Relaxed point defects in Pb2ZrTiO6 (P4mm)

Each is one defect in a periodic cell, named by the atoms that it adds and removes. Nearby atoms may have rearranged, and its site needn't be the most stable one. Unless it was free, the lattice is the bulk crystal's, which may come from another functional.

One O vacancy (O47Pb16Ti8Zr8), loosely relaxed in r2SCAN:
79
Lattice="-11.2925 0 0 0 -11.2925 0 -5.6463 -5.6463 8.6482" pbc="T T T"
Pb -8.625 -11.103 0.036
Pb -11.084 -8.633 0.049
O -7.127 -9.841 1.526
O -4.185 -9.825 1.538
O -9.844 -7.125 1.541
O -4.181 -7.097 1.504
O -1.473 -7.081 1.519
O -9.833 -4.173 1.537
O -7.097 -4.176 1.51
O -4.192 -4.184 1.473
O -1.46 -4.186 1.51
O -7.098 -1.455 1.505
O -4.194 -1.461 1.523
O -1.433 -9.825 1.563
O -7.091 -7.076 1.56
O -1.484 -1.469 1.562
O -9.829 -1.431 1.556
Zr -11.365 -11.37 1.849
Zr -5.665 -11.297 1.875
Ti -2.792 -8.471 1.928
Ti -8.398 -8.403 1.868
Zr -11.289 -5.664 1.875
Zr -5.631 -5.639 1.879
Ti -8.46 -2.789 1.925
Ti -2.841 -2.85 1.925
O -8.588 -8.586 3.616
O -2.844 -8.438 3.686
O -2.874 -2.866 3.684
O -8.457 -2.814 3.684
O -11.219 -11.201 3.817
O -5.649 -11.286 3.857
O -11.311 -5.613 3.854
O -5.6 -5.587 3.858
Pb -11.226 -8.526 4.238
Pb -8.493 -11.258 4.273
Pb -2.857 -11.298 4.299
Pb -5.599 -8.499 4.293
Pb -2.829 -5.661 4.311
Pb -8.489 -5.608 4.298
Pb -11.28 -2.878 4.294
Pb -5.632 -2.85 4.311
O -9.853 -12.758 5.828
O -12.756 -12.741 5.809
O -4.183 -12.746 5.841
O -12.766 -9.854 5.817
O -9.843 -9.823 5.848
O -7.098 -9.823 5.832
O -4.197 -9.847 5.798
O -9.825 -7.091 5.813
O -7.115 -7.101 5.784
O -4.21 -7.131 5.845
O -12.733 -4.172 5.843
O -9.844 -4.192 5.799
O -7.119 -4.199 5.837
O -7.119 -12.75 5.876
O -12.759 -7.109 5.883
O -4.187 -4.193 5.888
Ti -14.099 -14.108 6.242
Ti -8.472 -14.109 6.226
Zr -11.296 -11.298 6.192
Zr -5.663 -11.315 6.203
Ti -14.105 -8.481 6.229
Ti -8.462 -8.458 6.231
Zr -11.308 -5.669 6.2
Zr -5.661 -5.666 6.197
O -14.105 -14.095 8.011
O -8.584 -14.128 7.99
O -14.154 -8.589 7.992
O -8.469 -8.418 7.988
O -11.32 -11.279 8.168
O -5.631 -11.168 8.182
O -5.678 -5.663 8.18
O -11.164 -5.607 8.179
Pb -11.151 -14.12 8.587
Pb -8.44 -11.331 8.618
Pb -14.092 -11.162 8.587
Pb -5.631 -8.568 8.587
Pb -11.289 -8.465 8.616
Pb -8.564 -5.67 8.584

One O vacancy (O47Pb16Ti8Zr8, charge -2), loosely relaxed in r2SCAN:
79
Lattice="-11.2925 0 0 0 -11.2925 0 -5.6463 -5.6463 8.6482" pbc="T T T"
Pb -5.633 -8.492 0.013
Pb -8.473 -5.659 0.013
Pb -2.801 -5.656 0.01
Pb -5.633 -2.82 0.009
O -7.094 -9.85 1.494
O -9.838 -9.836 1.494
O -4.195 -9.845 1.51
O -1.453 -9.831 1.478
O -9.845 -7.096 1.5
O -7.1 -7.104 1.55
O -4.183 -7.104 1.546
O -1.445 -7.095 1.508
O -9.848 -4.196 1.503
O -7.097 -4.19 1.538
O -4.189 -4.189 1.548
O -1.444 -4.197 1.495
O -9.839 -1.45 1.498
O -4.196 -1.451 1.5
O -1.454 -1.451 1.505
O -7.093 -1.443 1.502
Zr -11.292 -11.293 1.625
Zr -5.64 -11.294 1.908
Ti -8.476 -8.484 1.911
Ti -2.807 -8.484 1.915
Zr -5.641 -5.652 1.915
Zr -11.289 -5.648 1.909
Ti -8.477 -2.815 1.901
Ti -2.807 -2.814 1.915
O -8.533 -8.526 3.69
O -2.765 -8.521 3.693
O -8.534 -2.762 3.68
O -2.777 -2.764 3.691
O -5.645 -11.28 3.873
O -11.304 -5.629 3.872
O -5.652 -5.631 3.898
Pb -11.277 -13.972 4.229
Pb -13.95 -11.299 4.232
Pb -8.644 -11.295 4.219
Pb -11.289 -8.67 4.219
Pb -5.638 -14.089 4.33
Pb -5.641 -8.508 4.33
Pb -14.071 -5.652 4.334
Pb -8.495 -5.652 4.326
O -7.092 -9.821 5.848
O -7.101 -7.102 5.83
O -4.189 -7.104 5.826
O -12.757 -4.194 5.848
O -9.824 -4.194 5.848
O -7.104 -4.19 5.82
O -4.187 -4.186 5.837
O -7.092 -12.764 5.85
O -4.194 -12.76 5.851
O -12.727 -12.722 5.873
O -9.856 -12.729 5.863
O -12.728 -9.857 5.887
O -9.858 -9.853 5.884
O -4.199 -9.82 5.865
O -12.769 -7.087 5.871
O -9.814 -7.087 5.858
Ti -14.103 -14.11 6.24
Ti -8.471 -14.109 6.239
Zr -5.647 -11.297 6.154
Ti -8.473 -8.475 6.241
Zr -11.288 -5.653 6.153
Zr -5.641 -5.648 6.152
Zr -11.288 -11.295 6.321
Ti -14.108 -8.474 6.251
O -14.116 -14.102 8.018
O -8.48 -14.103 8.016
O -14.129 -8.457 8.031
O -8.472 -8.46 8.02
O -5.658 -11.29 8.168
O -11.291 -5.631 8.168
O -5.663 -5.63 8.166
O -11.296 -11.287 8.263
Pb -5.635 -14.024 8.576
Pb -5.637 -8.58 8.578
Pb -14.006 -5.659 8.574
Pb -8.563 -5.657 8.584

One O vacancy (O47Pb16Ti8Zr8, charge -1, atomic moments summing to 0.9 μB), loosely relaxed in r2SCAN:
79
Lattice="-11.2925 0 0 0 -11.2925 0 -5.6463 -5.6463 8.6482" pbc="T T T"
Pb -8.451 -5.659 0.012
Pb -5.632 -2.846 0.01
O -1.458 -9.814 1.385
O -4.196 -9.853 1.497
O -9.871 -9.8 1.519
O -7.102 -9.85 1.516
O -9.836 -7.081 1.474
O -7.107 -7.09 1.541
O -1.442 -7.086 1.486
O -9.841 -4.198 1.508
O -7.095 -4.19 1.495
O -4.199 -4.186 1.531
O -1.44 -4.188 1.523
O -4.213 -1.459 1.469
O -7.094 -1.449 1.489
O -1.493 -1.415 1.543
Zr -11.279 -11.315 1.569
O -4.186 -7.104 1.577
O -9.841 -1.445 1.599
Zr -5.637 -11.297 1.901
Ti -8.472 -8.474 1.921
Ti -2.805 -8.482 1.875
Zr -11.287 -5.657 1.911
Zr -5.637 -5.656 1.906
Ti -8.471 -2.818 1.925
Ti -2.816 -2.818 1.925
O -2.691 -8.593 3.658
O -8.511 -8.487 3.694
O -8.462 -2.818 3.698
O -2.826 -2.787 3.699
O -5.746 -11.315 3.873
O -5.688 -5.585 3.889
O -11.279 -5.534 3.882
Pb -11.33 -8.854 4.032
Pb -13.784 -11.247 4.079
Pb -8.425 -11.304 4.276
Pb -5.653 -8.498 4.308
Pb -8.473 -5.657 4.314
Pb -14.089 -5.634 4.316
Pb -11.274 -2.868 4.279
Pb -5.623 -2.817 4.31
O -12.756 -12.69 5.844
O -9.87 -12.707 5.807
O -7.138 -12.728 5.846
O -7.13 -9.851 5.808
O -7.069 -7.138 5.817
O -4.2 -7.107 5.758
O -4.15 -4.22 5.836
O -12.726 -4.146 5.812
O -9.858 -4.143 5.837
O -4.261 -12.829 5.93
O -12.751 -9.827 5.921
O -9.883 -9.825 5.855
O -4.253 -9.766 5.884
O -12.842 -7.014 5.929
O -7.115 -4.184 5.878
O -9.738 -7.01 5.951
Zr -5.639 -5.655 6.138
Ti -14.098 -14.09 6.227
Ti -8.488 -14.093 6.232
Zr -5.599 -11.294 6.152
Ti -14.115 -8.466 6.244
Ti -8.492 -8.481 6.224
Zr -11.29 -5.696 6.15
Zr -11.287 -11.29 6.326
O -14.085 -14.121 7.993
O -8.534 -14.057 7.993
O -8.446 -8.494 7.99
O -14.193 -8.419 8.01
O -5.644 -5.643 8.147
O -5.678 -11.215 8.16
O -11.34 -5.592 8.16
O -11.283 -11.3 8.253
Pb -11.284 -14.16 8.644
Pb -5.611 -14.045 8.575
Pb -8.43 -11.292 8.647
Pb -5.614 -8.64 8.564
Pb -13.959 -5.668 8.563
Pb -8.556 -5.681 8.57

One O vacancy (O47Pb16Ti8Zr8, charge +1, atomic moments summing to 0.6 μB), loosely relaxed in r2SCAN:
79
Lattice="-11.2925 0 0 0 -11.2925 0 -5.6463 -5.6463 8.6482" pbc="T T T"
Pb -2.8 -5.613 0.002
Pb -5.589 -2.856 -0.001
Pb -0.03 -2.847 0.003
Pb -2.794 -0.057 0.002
Ti -8.444 -8.51 1.384
O -9.852 -9.817 1.514
O -4.186 -9.82 1.524
O -1.461 -9.824 1.52
O -9.857 -7.082 1.454
O -7.117 -7.08 1.5
O -4.185 -7.116 1.53
O -1.47 -7.106 1.524
O -9.832 -4.175 1.525
O -7.11 -4.181 1.52
O -9.82 -1.458 1.528
O -7.118 -1.457 1.524
O -7.107 -9.826 1.576
O -4.194 -4.177 1.561
O -1.463 -4.181 1.565
O -4.184 -1.461 1.562
O -1.468 -1.451 1.562
Zr -11.272 -11.283 1.875
Zr -5.652 -11.285 1.872
Zr -11.268 -5.668 1.878
Zr -5.659 -5.67 1.876
Ti -2.816 -8.473 1.963
Ti -8.464 -2.832 1.962
Ti -2.819 -2.827 1.986
O -2.829 -8.462 3.72
O -8.475 -2.819 3.718
O -2.836 -2.81 3.759
O -5.67 -11.263 3.854
O -11.281 -11.249 3.856
O -11.276 -5.659 3.862
O -5.686 -5.653 3.858
Pb -8.452 -11.304 4.272
Pb -2.811 -11.307 4.297
Pb -11.253 -8.48 4.27
Pb -5.638 -8.484 4.269
Pb -8.456 -5.687 4.269
Pb -14.095 -5.647 4.301
Pb -11.292 -2.845 4.298
Pb -5.63 -2.837 4.299
O -9.844 -12.746 5.825
O -7.113 -12.738 5.826
O -12.751 -9.832 5.832
O -9.821 -9.806 5.835
O -7.128 -9.808 5.807
O -4.201 -9.823 5.828
O -12.757 -7.086 5.834
O -9.816 -7.12 5.848
O -7.13 -7.115 5.837
O -4.191 -7.091 5.826
O -9.85 -4.181 5.835
O -7.104 -4.186 5.833
O -12.76 -12.746 5.858
O -4.19 -12.745 5.858
O -12.755 -4.18 5.854
O -4.19 -4.175 5.865
Ti -14.115 -14.113 6.23
Ti -8.466 -14.119 6.186
Zr -11.28 -11.28 6.194
Zr -5.656 -11.282 6.188
Ti -14.111 -8.471 6.186
Zr -11.279 -5.659 6.203
Zr -5.655 -5.656 6.198
Ti -8.465 -8.472 6.325
O -8.498 -14.099 7.967
O -14.13 -8.43 7.967
O -14.145 -14.063 8.067
O -8.47 -8.469 8.081
O -11.273 -11.257 8.178
O -5.707 -11.233 8.169
O -5.676 -5.662 8.181
O -11.297 -5.64 8.19
Pb -14.106 -5.899 8.542
Pb -11.053 -14.117 8.551
Pb -5.794 -14.119 8.583
Pb -14.103 -11.168 8.588

One O vacancy (O47Pb16Ti8Zr8, charge +2), loosely relaxed in HSE06:
79
Lattice="-11.2925 0 0 0 -11.2925 0 -5.6463 -5.6463 8.6482" pbc="T T T"
Pb -2.789 -5.58 0.063
Pb -11.317 -2.837 0.064
Pb -5.543 -2.841 0.062
Pb -2.797 -0.054 0.068
Ti -8.456 -8.474 1.217
O -4.171 -9.804 1.544
O -1.451 -9.812 1.542
O -9.775 -7.091 1.538
O -7.119 -7.091 1.503
O -9.816 -4.159 1.539
O -7.099 -4.167 1.546
O -9.808 -9.767 1.576
O -7.105 -9.769 1.564
O -4.169 -7.096 1.561
O -1.441 -7.097 1.566
O -4.177 -4.16 1.616
O -1.44 -4.166 1.607
O -9.81 -1.441 1.558
O -7.106 -1.435 1.567
O -4.167 -1.434 1.61
O -1.446 -1.434 1.591
Zr -11.242 -11.254 1.906
Zr -5.657 -11.253 1.907
Zr -11.239 -5.666 1.909
Zr -5.652 -5.663 1.909
Ti -2.806 -8.453 1.988
Ti -8.45 -2.81 1.987
Ti -2.8 -2.803 2.033
O -2.821 -8.459 3.727
O -8.467 -2.828 3.726
O -2.804 -2.781 3.788
O -11.308 -11.246 3.873
O -5.641 -11.243 3.876
O -11.274 -5.596 3.876
O -5.675 -5.619 3.875
Pb -5.6 -14.117 4.33
Pb -8.434 -11.355 4.343
Pb -14.075 -11.31 4.327
Pb -11.348 -8.479 4.345
Pb -5.532 -8.477 4.342
Pb -14.077 -5.631 4.331
Pb -8.431 -5.54 4.349
Pb -11.267 -2.842 4.328
O -9.802 -9.787 5.804
O -7.117 -9.797 5.814
O -9.802 -7.11 5.833
O -7.115 -7.101 5.842
O -12.747 -12.73 5.892
O -9.811 -12.725 5.862
O -7.096 -12.725 5.852
O -4.17 -12.739 5.884
O -12.729 -9.801 5.864
O -4.183 -9.8 5.876
O -12.742 -7.077 5.852
O -4.169 -7.082 5.857
O -12.74 -4.162 5.864
O -9.82 -4.163 5.877
O -7.091 -4.167 5.867
O -4.17 -4.161 5.858
Ti -14.096 -14.103 6.19
Zr -11.256 -11.268 6.218
Zr -5.635 -11.268 6.22
Zr -11.254 -5.651 6.224
Zr -5.638 -5.649 6.221
Ti -8.45 -14.091 6.257
Ti -14.098 -8.454 6.253
Ti -8.451 -8.452 6.342
O -14.112 -14.12 8.038
O -8.446 -14.075 8.007
O -14.102 -8.406 8.002
O -8.476 -8.466 8.075
O -11.249 -11.214 8.19
O -5.684 -11.236 8.194
O -11.287 -5.627 8.198
O -5.644 -5.615 8.196
Pb -11.056 -14.117 8.618
Pb -5.85 -14.122 8.611
Pb -14.077 -11.101 8.635
Pb -14.083 -5.9 8.587

One O vacancy (O47Pb16Ti8Zr8), relaxed in HSE06:
79
Lattice="-11.2925 0 0 0 -11.2925 0 -5.6463 -5.6463 8.6482" pbc="T T T"
Pb -8.607 -11.116 0.043
Pb -11.088 -8.63 0.06
O -7.131 -9.838 1.519
O -4.186 -9.824 1.531
O -9.84 -7.128 1.532
O -4.184 -7.096 1.501
O -1.479 -7.074 1.522
O -9.836 -4.173 1.53
O -7.099 -4.175 1.507
O -4.193 -4.181 1.474
O -1.461 -4.188 1.508
O -7.097 -1.458 1.508
O -4.196 -1.459 1.517
O -1.429 -9.824 1.56
O -7.085 -7.068 1.561
O -1.492 -1.473 1.558
O -9.832 -1.423 1.551
Zr -11.384 -11.384 1.861
Zr -5.668 -11.296 1.87
Ti -2.79 -8.47 1.931
Ti -8.384 -8.39 1.885
Zr -11.289 -5.668 1.87
Zr -5.628 -5.633 1.879
Ti -2.843 -2.852 1.931
Ti -8.463 -2.787 1.929
O -8.581 -8.578 3.601
O -2.843 -8.439 3.663
O -2.879 -2.869 3.664
O -8.461 -2.81 3.661
O -5.655 -11.285 3.839
O -11.226 -11.207 3.81
O -11.31 -5.615 3.839
O -5.601 -5.586 3.847
Pb -8.493 -11.258 4.289
Pb -2.857 -11.297 4.322
Pb -11.217 -8.535 4.252
Pb -5.598 -8.504 4.316
Pb -14.119 -5.666 4.331
Pb -8.484 -5.615 4.317
Pb -11.276 -2.883 4.316
Pb -5.631 -2.854 4.331
O -9.853 -12.756 5.826
O -12.758 -12.741 5.806
O -4.182 -12.743 5.839
O -12.766 -9.851 5.817
O -9.844 -9.822 5.845
O -7.101 -9.824 5.831
O -4.197 -9.844 5.795
O -9.826 -7.091 5.812
O -7.115 -7.099 5.79
O -4.212 -7.129 5.84
O -12.734 -4.17 5.841
O -9.842 -4.19 5.795
O -7.121 -4.2 5.835
O -7.119 -12.747 5.867
O -12.76 -7.106 5.875
O -4.189 -4.191 5.891
Ti -14.101 -14.108 6.25
Ti -8.471 -14.107 6.235
Zr -11.297 -11.297 6.191
Zr -5.662 -11.311 6.195
Ti -14.105 -8.479 6.238
Ti -8.463 -8.46 6.237
Zr -11.305 -5.67 6.195
Zr -5.659 -5.664 6.197
O -14.098 -14.086 7.991
O -8.58 -14.126 7.97
O -14.155 -8.582 7.971
O -8.467 -8.416 7.966
O -11.325 -11.283 8.157
O -5.633 -11.169 8.165
O -5.681 -5.668 8.174
O -11.167 -5.608 8.163
Pb -11.146 -14.123 8.606
Pb -8.434 -11.336 8.642
Pb -14.084 -11.167 8.61
Pb -5.628 -8.58 8.606
Pb -11.296 -8.466 8.639
Pb -8.562 -5.671 8.607

One O vacancy (O47Pb16Ti8Zr8, charge +1, atomic moments summing to 0.9 μB), loosely relaxed in HSE06:
79
Lattice="-11.2925 0 0 0 -11.2925 0 -5.6463 -5.6463 8.6482" pbc="T T T"
Pb -5.484 -8.513 0.008
Pb -0.119 -8.438 0.014
Pb -2.799 -5.609 0.038
Pb -8.473 -5.509 0.019
Pb -11.301 -2.819 0.039
Pb -5.574 -2.826 0.041
Pb -8.394 -0.147 0.002
Pb -2.793 -0.038 0.041
Ti -8.455 -8.457 1.365
O -7.007 -9.884 1.483
O -4.139 -9.834 1.539
O -1.48 -7.065 1.548
O -9.886 -7.007 1.483
O -9.84 -4.13 1.537
O -7.072 -1.47 1.549
O -9.827 -9.798 1.624
O -1.428 -9.791 1.553
O -7.104 -7.076 1.602
O -4.19 -7.116 1.56
O -7.115 -4.184 1.553
O -4.176 -4.166 1.581
O -1.46 -4.146 1.554
O -4.148 -1.458 1.561
O -9.789 -1.422 1.559
O -1.444 -1.434 1.569
Zr -11.253 -11.265 1.911
Zr -5.62 -11.285 1.915
Zr -5.64 -5.652 1.909
Zr -11.278 -5.627 1.91
Ti -2.806 -8.455 1.971
Ti -8.45 -2.808 1.97
Ti -2.804 -2.808 1.994
O -2.819 -8.452 3.711
O -8.461 -2.807 3.711
O -2.809 -2.793 3.747
O -11.31 -11.272 3.883
O -5.615 -11.275 3.887
O -11.302 -5.585 3.882
O -5.635 -5.6 3.882
Pb -11.302 -14.123 4.343
Pb -5.569 -14.111 4.343
Pb -8.462 -11.388 4.337
Pb -14.09 -11.338 4.343
Pb -11.375 -8.494 4.335
Pb -5.51 -8.451 4.338
Pb -14.083 -5.604 4.343
Pb -8.419 -5.523 4.338
O -9.812 -9.8 5.81
O -7.125 -9.782 5.763
O -12.725 -7.101 5.847
O -9.783 -7.123 5.761
O -7.103 -7.092 5.82
O -12.745 -12.736 5.884
O -9.819 -12.734 5.861
O -7.113 -12.713 5.854
O -4.18 -12.724 5.9
O -12.736 -9.817 5.86
O -4.192 -9.787 5.869
O -4.164 -7.078 5.86
O -12.723 -4.18 5.892
O -9.799 -4.179 5.861
O -7.081 -4.162 5.86
O -4.166 -4.159 5.876
Zr -11.265 -11.276 6.235
Zr -5.647 -11.256 6.201
Zr -11.244 -5.66 6.195
Zr -5.631 -5.64 6.234
Ti -14.094 -14.103 6.27
Ti -8.448 -14.096 6.266
Ti -14.096 -8.453 6.265
Ti -8.451 -8.452 6.313
O -14.098 -14.104 8.035
O -8.452 -14.082 8.006
O -14.098 -8.425 8.005
O -8.466 -8.445 8.041
O -11.276 -11.247 8.199
O -5.728 -11.184 8.167
O -11.216 -5.695 8.163
O -5.645 -5.614 8.2

One interstitial He atom (HeO48Pb16Ti8Zr8), relaxed in r2SCAN with the lattice free:
81
Lattice="11.3209 -0.0009 0.0357 -0.0009 11.3209 -0.0357 -5.6324 5.6324 8.621" pbc="T T T"
O 1.444 4.222 1.39
O 1.444 1.478 1.478
O 4.196 1.469 1.473
O 7.113 1.468 1.536
O 4.187 4.221 1.478
O 7.114 4.185 1.498
O 9.855 4.203 1.513
O 1.461 7.131 1.477
O 4.209 7.128 1.533
O 7.13 7.121 1.523
O 9.865 7.12 1.517
O 1.479 9.872 1.462
O 4.196 9.874 1.501
O 7.133 9.853 1.505
O 9.864 9.856 1.523
O 9.858 1.455 1.569
Ti 2.805 2.861 1.829
Zr 0.003 5.663 1.84
Zr 0.007 11.319 1.83
Ti 8.508 2.819 1.902
Zr 5.667 5.657 1.866
Ti 2.845 8.478 1.867
Ti 8.505 8.481 1.922
Zr 5.672 11.313 1.865
O 2.639 3.026 3.563
O 2.797 8.561 3.624
O 8.425 2.868 3.66
O 8.498 8.487 3.669
He 4.167 12.818 3.677
O 0.022 5.643 3.82
O 5.787 11.198 3.838
O 0.102 11.279 3.816
O 5.707 5.562 3.852
Pb 2.707 10.963 4.237
Pb 0.18 14.109 4.246
Pb 6.023 2.958 4.273
Pb 2.877 5.484 4.282
Pb -2.749 5.654 4.313
Pb 0.011 8.414 4.313
Pb 5.731 8.504 4.322
Pb 8.482 11.254 4.322
O 1.488 4.178 5.836
O -1.432 7.097 5.82
O -1.432 9.833 5.823
O 4.221 9.81 5.829
O -1.438 12.751 5.818
O 1.464 12.794 5.821
O 7.176 12.764 5.829
O -1.447 4.192 5.855
O 4.192 4.201 5.856
O 7.164 4.173 5.894
O 1.473 7.113 5.855
O 4.235 7.102 5.854
O 7.153 7.097 5.859
O 1.492 9.822 5.858
O 7.158 9.828 5.856
O 4.217 12.768 5.956
Zr 0.047 5.619 6.204
Zr 5.675 5.644 6.219
Ti -2.806 8.471 6.234
Zr 0.02 11.312 6.183
Zr 5.648 11.338 6.16
Ti -2.741 14.115 6.238
Ti 2.871 8.406 6.274
Ti 2.899 14.087 6.253
O 2.877 8.438 8.016
O -2.809 8.474 7.976
O -2.774 14.109 7.98
O 2.836 14.149 8.001
O 5.683 11.302 8.141
O 0.052 5.613 8.173
O 5.66 5.622 8.187
O 0.042 11.327 8.151
Pb -2.771 5.625 8.614
Pb 0.04 8.436 8.614
Pb 5.687 8.474 8.592
Pb -2.809 11.3 8.556
Pb 2.874 11.28 8.598
Pb 0.089 14.11 8.595
Pb 5.706 14.111 8.598
Pb 2.875 16.896 8.595

One interstitial H atom (HO48Pb16Ti8Zr8), relaxed in r2SCAN with the lattice free:
81
Lattice="11.3413 0.0104 -0.0164 0.0104 11.3413 0.0163 5.6524 -5.6524 8.5673" pbc="T T T"
O 1.469 1.44 1.415
O 4.234 4.205 1.415
O 4.221 1.453 1.453
O 7.147 1.464 1.497
O 9.889 1.482 1.477
Ti 2.849 2.825 1.522
O 1.476 4.197 1.499
O 7.143 4.203 1.516
O 9.889 4.202 1.502
O 1.482 7.126 1.518
O 4.202 7.126 1.494
O 7.143 7.135 1.537
O 9.884 7.142 1.517
O 1.482 9.872 1.532
O 4.22 9.868 1.513
O 7.149 9.877 1.54
O 9.89 9.882 1.537
Zr 5.668 0.006 1.838
Zr 11.35 0.016 1.824
Zr 5.668 5.665 1.84
Zr 11.356 5.67 1.84
Ti 8.505 2.839 1.89
Ti 2.845 8.51 1.906
Ti 8.516 8.51 1.928
O 2.907 2.767 3.503
O 8.58 2.82 3.652
O 2.865 8.435 3.668
O 8.522 8.503 3.689
O 5.688 -0.014 3.82
O 11.342 0.058 3.81
H 13.605 3.421 3.812
O 5.626 5.673 3.826
O 11.315 5.711 3.819
Pb 11.059 2.806 4.217
Pb 2.878 5.956 4.234
Pb 5.691 -2.78 4.277
Pb 8.454 -0.018 4.277
Pb 14.129 0.097 4.253
Pb 5.587 2.886 4.269
Pb 8.505 5.745 4.288
Pb 11.281 8.52 4.288
O 12.832 4.194 5.723
O 4.205 -1.456 5.8
O 7.133 -1.459 5.811
O 9.869 -1.457 5.813
O 12.792 -1.444 5.768
O 4.193 1.481 5.788
O 7.13 1.468 5.8
O 9.865 1.486 5.801
O 12.837 1.463 5.795
O 4.221 4.178 5.812
O 7.128 4.223 5.785
O 9.866 4.214 5.789
O 4.198 7.15 5.818
O 7.141 7.146 5.83
O 9.881 7.145 5.828
O 12.812 7.16 5.789
Zr 5.649 0.025 6.14
Zr 11.345 0.029 6.126
Zr 11.379 5.646 6.105
Zr 5.656 5.67 6.142
Ti 8.502 -2.828 6.218
Ti 14.161 -2.773 6.174
Ti 8.457 2.854 6.19
Ti 14.156 2.869 6.231
O 14.156 -2.788 7.932
O 8.472 2.859 7.948
O 8.496 -2.822 8.003
O 14.15 2.876 7.982
O 5.647 0.027 8.116
O 11.379 0.037 8.1
O 5.647 5.637 8.117
O 11.393 5.633 8.091
Pb 11.439 -2.804 8.505
Pb 16.882 -2.804 8.505
Pb 8.488 0.133 8.521
Pb 8.488 5.576 8.522
Pb 14.155 0.064 8.56
Pb 11.361 2.869 8.56
Pb 16.961 2.871 8.56
Pb 14.157 5.665 8.56

One interstitial F atom (FO48Pb16Ti8Zr8, net moment 1 μB), relaxed in r2SCAN with the lattice free:
81
Lattice="11.3167 0.0104 0.0012 0.0104 11.3167 0.0012 -5.6525 5.6539 8.6296" pbc="T T T"
O 4.187 1.456 1.427
O 1.459 4.184 1.427
O 7.143 7.14 1.417
O 1.469 1.466 1.453
O 7.136 1.494 1.487
O 9.866 1.48 1.484
Ti 2.858 2.855 1.494
O 4.211 4.208 1.476
O 7.135 4.206 1.458
O 9.901 4.177 1.523
O 1.497 7.133 1.487
O 4.209 7.133 1.458
O 9.876 7.139 1.479
O 1.483 9.863 1.484
O 4.18 9.898 1.523
O 7.142 9.873 1.479
O 9.877 9.874 1.529
Zr 0.059 5.693 1.802
Zr 5.691 5.688 1.801
Zr 0.028 11.332 1.822
Zr 5.706 11.373 1.803
Ti 8.487 2.831 1.899
Ti 2.834 8.484 1.899
Ti 8.508 8.505 1.868
F 2.921 2.918 3.412
O 8.484 2.835 3.646
O 2.838 8.481 3.646
O 8.487 8.484 3.624
O 0.035 5.636 3.793
O 5.704 5.701 3.779
O -0.133 11.17 3.792
O 5.649 11.349 3.794
Pb -0.092 2.995 4.091
Pb 3.008 11.222 4.093
Pb 5.682 2.867 4.248
Pb 2.87 5.68 4.248
Pb 8.506 5.747 4.269
Pb 5.75 8.503 4.269
Pb -0.02 8.594 4.257
Pb -2.71 11.283 4.257
O 1.494 12.797 5.048
O -1.444 4.215 5.749
O 4.208 4.205 5.687
O 4.228 9.87 5.75
O 1.478 4.157 5.78
O 7.137 4.221 5.772
O -1.462 7.125 5.833
O 1.5 7.114 5.815
O 4.224 7.134 5.773
O 7.147 7.144 5.828
O -1.454 9.849 5.821
O 1.484 9.877 5.771
O 7.138 9.852 5.834
O -1.427 12.787 5.771
O 4.17 12.791 5.782
O 7.127 12.814 5.816
Zr 0.036 5.675 6.135
Zr 5.664 5.661 6.131
Zr 5.688 11.35 6.136
Zr 0.148 11.452 6.09
Ti 2.856 8.505 6.153
Ti -2.799 14.16 6.153
Ti -2.787 8.516 6.255
Ti 2.807 14.11 6.268
O 1.49 12.793 7.044
O 2.873 8.545 7.905
O -2.758 14.177 7.905
O -2.775 8.529 8.044
O 3.128 14.432 7.983
O -0.003 5.589 8.108
O 5.589 5.586 8.11
O -0.183 11.121 8.104
O 5.602 11.311 8.11
Pb 0.131 8.641 8.461
Pb -2.662 11.435 8.461
Pb 5.611 14.205 8.538
Pb 2.902 16.914 8.538
Pb 5.547 8.542 8.563
Pb 2.914 11.314 8.559
Pb 0.011 14.218 8.559
Pb -2.761 16.85 8.563

One interstitial Zn atom (O48Pb16Ti8ZnZr8, net moment 1.3 μB), relaxed in r2SCAN with the lattice free:
81
Lattice="11.4164 -0.0139 -0.0157 -0.0139 11.4164 -0.0158 5.6891 5.6892 8.5327" pbc="T T T"
Pb 5.602 2.82 -0.011
Pb 2.823 5.6 -0.011
Pb 8.483 5.834 -0.02
Pb 5.836 8.481 -0.02
Pb 11.406 8.531 0.004
Pb 8.533 11.404 0.004
O 7.19 1.442 1.49
O 1.525 1.522 1.463
O 9.917 1.482 1.477
O 4.242 4.239 1.47
O 7.149 4.209 1.541
O 9.889 4.237 1.538
O 4.212 7.147 1.541
O 1.444 7.188 1.49
O 7.189 7.187 1.534
O 9.957 7.199 1.507
O 1.485 9.915 1.476
O 4.239 9.887 1.538
O 7.201 9.955 1.507
O 9.968 9.966 1.453
O 4.31 1.542 1.566
O 1.545 4.308 1.566
Zr 5.694 5.691 1.839
Zr 11.428 5.68 1.828
Zr 5.683 11.425 1.828
Zr 11.456 11.454 1.766
Ti 8.478 2.84 1.939
Ti 2.859 2.856 1.927
Ti 2.842 8.476 1.939
Ti 8.588 8.586 1.904
O 2.849 2.846 3.678
O 8.514 2.823 3.692
O 2.826 8.512 3.692
O 8.582 8.579 3.668
O 11.486 11.484 3.731
O 5.719 5.717 3.821
O 11.447 5.688 3.8
O 5.69 11.445 3.799
Pb 14.188 5.636 4.237
Pb 11.442 8.534 4.197
Pb 8.537 11.439 4.197
Pb 14.229 11.424 4.215
Pb 5.638 14.186 4.237
Pb 11.426 14.226 4.215
Pb 8.555 5.656 4.257
Pb 5.658 8.552 4.257
O 9.911 4.254 5.748
O 9.973 7.186 5.691
O 4.257 9.909 5.748
O 12.88 9.946 5.703
O 7.188 9.97 5.691
O 9.976 9.974 5.672
O 9.948 12.877 5.703
O 12.876 12.874 5.731
O 4.21 4.208 5.817
O 7.167 4.219 5.754
O 12.872 4.214 5.778
O 4.221 7.164 5.754
O 7.178 7.175 5.837
O 12.865 7.156 5.756
O 4.216 12.87 5.778
O 7.158 12.863 5.756
Ti 8.623 8.621 5.949
Zr 5.648 5.646 6.001
Ti 14.227 8.536 6.04
Ti 8.539 14.225 6.04
Zr 11.404 5.693 6.073
Zr 5.696 11.401 6.073
Zr 11.416 11.414 6.068
Ti 14.24 14.237 6.15
O 8.631 8.629 7.792
O 14.295 8.589 7.853
O 14.19 14.188 7.922
O 8.591 14.293 7.853
O 5.817 5.815 8.029
Zn 7.264 7.262 7.963
O 11.321 5.638 8.078
O 5.641 11.319 8.078
O 11.455 11.453 8.062
Pb 16.502 8.779 8.351
Pb 8.781 16.499 8.351
